Relaxed structures: P-6m2 WC(10-10) on I4/mmm MoSi2(001)

5 cells of WC(10-10) on 4 of MoSi2(001), with [2-423] along [100]; the film is strained by +1.0% and −1.5% in the plane and +0.2% along its normal. The learned potential PET-MAD placed the film on the substrate, for up to three pairs of terminations. DFT then relaxed up to 6 Å on each side of the interface, with the rest of the substrate held and the rest of the film rigid, and the same atoms of each slab alone.

The interface (25 C, 12 Mo, 24 Si and 25 W atoms), relaxed in r2SCAN+rVV10:
86
Lattice="6.3958 0 0 0 6.3958 0 0 0 35.84" pbc="T T F"
Si 1.601 1.596 6.627
Si 4.799 1.596 6.627
Si 1.601 4.794 6.627
Si 4.799 4.794 6.627
Mo 0 3.196 7.867
Mo 3.198 3.196 7.867
Mo 0 6.394 7.867
Mo 3.198 6.394 7.867
Si 1.599 1.598 9.123
Si 4.797 1.598 9.123
Si 1.599 4.795 9.123
Si 4.797 4.795 9.123
Si 0 0 10.427
Si 3.198 0 10.427
Si 0 3.198 10.427
Si 3.198 3.198 10.427
Mo 1.599 1.599 11.698
Mo 4.797 1.599 11.698
Mo 1.599 4.797 11.698
Mo 4.797 4.797 11.698
Si 3.202 0 13.008
Si 3.198 3.201 13.009
Si 6.392 3.198 13.008
Si 0 6.393 13.008
Si 1.6 1.6 14.282
Si 4.797 1.6 14.345
Si 1.6 4.797 14.342
Si 4.797 4.797 14.298
Mo 3.204 0.004 15.578
Mo 3.196 3.208 15.582
Mo 6.391 3.195 15.581
Mo 0.004 6.387 15.578
Si 1.599 1.597 16.762
Si 4.798 4.8 16.796
Si 4.796 1.598 17.01
Si 1.598 4.801 17.002
C 5.415 0.373 18.483
C 4.17 2.827 18.48
C 0.365 4.165 18.48
C 2.824 5.429 18.482
C 1.595 1.599 18.585
W 3.504 0.928 19.307
W 6.082 2.271 19.307
W 2.269 3.514 19.307
W 4.793 4.798 19.268
W 0.92 6.081 19.307
C 0.309 0.963 20.98
C 2.881 2.236 20.979
C 5.437 3.516 20.969
C 1.595 4.797 20.969
C 4.148 6.079 20.97
W 2.233 0.319 21.82
W 4.793 1.6 21.816
W 0.956 2.88 21.82
W 3.515 4.157 21.813
W 6.07 5.438 21.813
C 5.433 0.32 23.493
C 1.596 1.599 23.493
C 4.154 2.878 23.493
C 0.316 4.158 23.493
C 2.875 5.437 23.493
W 3.511 0.961 24.337
W 6.07 2.24 24.337
W 2.232 3.519 24.337
W 4.791 4.798 24.337
W 0.953 6.077 24.337
C 0.313 0.959 26.009
C 2.871 2.239 26.009
C 5.429 3.518 26.009
C 1.592 4.797 26.009
C 4.15 6.076 26.009
W 2.232 0.321 26.867
W 4.79 1.6 26.867
W 0.953 2.88 26.867
W 3.511 4.159 26.867
W 6.069 5.438 26.867
C 5.428 0.319 28.571
C 1.591 1.598 28.571
C 4.149 2.877 28.571
C 0.311 4.156 28.571
C 2.87 5.435 28.571
W 3.51 0.959 29.307
W 6.068 2.238 29.307
W 2.231 3.518 29.307
W 4.789 4.797 29.307
W 0.952 6.076 29.307

The strained slab of P-6m2 WC(10-10) alone (25 C and 25 W atoms), relaxed in r2SCAN+rVV10:
50
Lattice="6.3958 0 0 0 6.3958 0 0 0 24" pbc="T T F"
C 5.427 0.32 6.678
C 1.589 1.599 6.678
C 4.148 2.878 6.678
C 0.31 4.157 6.677
C 2.869 5.437 6.678
W 3.508 0.96 7.285
W 6.066 2.239 7.285
W 2.229 3.518 7.285
W 4.787 4.797 7.285
W 0.95 6.076 7.285
C 0.31 0.959 8.999
C 2.868 2.238 8.999
C 5.426 3.517 8.999
C 1.589 4.796 8.999
C 4.147 6.076 8.999
W 2.229 0.32 9.828
W 4.787 1.599 9.828
W 0.95 2.878 9.828
W 3.508 4.157 9.828
W 6.066 5.436 9.828
C 5.428 0.319 11.507
C 1.59 1.599 11.507
C 4.149 2.878 11.507
C 0.311 4.157 11.507
C 2.869 5.436 11.507
W 3.506 0.96 12.351
W 6.064 2.239 12.351
W 2.227 3.518 12.351
W 4.785 4.797 12.351
W 0.948 6.077 12.351
C 0.308 0.959 14.023
C 2.866 2.238 14.023
C 5.424 3.517 14.023
C 1.587 4.796 14.023
C 4.145 6.075 14.023
W 2.227 0.321 14.882
W 4.785 1.6 14.882
W 0.948 2.879 14.882
W 3.506 4.158 14.882
W 6.064 5.437 14.882
C 5.423 0.318 16.585
C 1.585 1.597 16.585
C 4.144 2.876 16.585
C 0.306 4.156 16.585
C 2.864 5.435 16.585
W 3.505 0.959 17.322
W 6.063 2.238 17.322
W 2.226 3.517 17.322
W 4.784 4.796 17.322
W 0.946 6.075 17.322
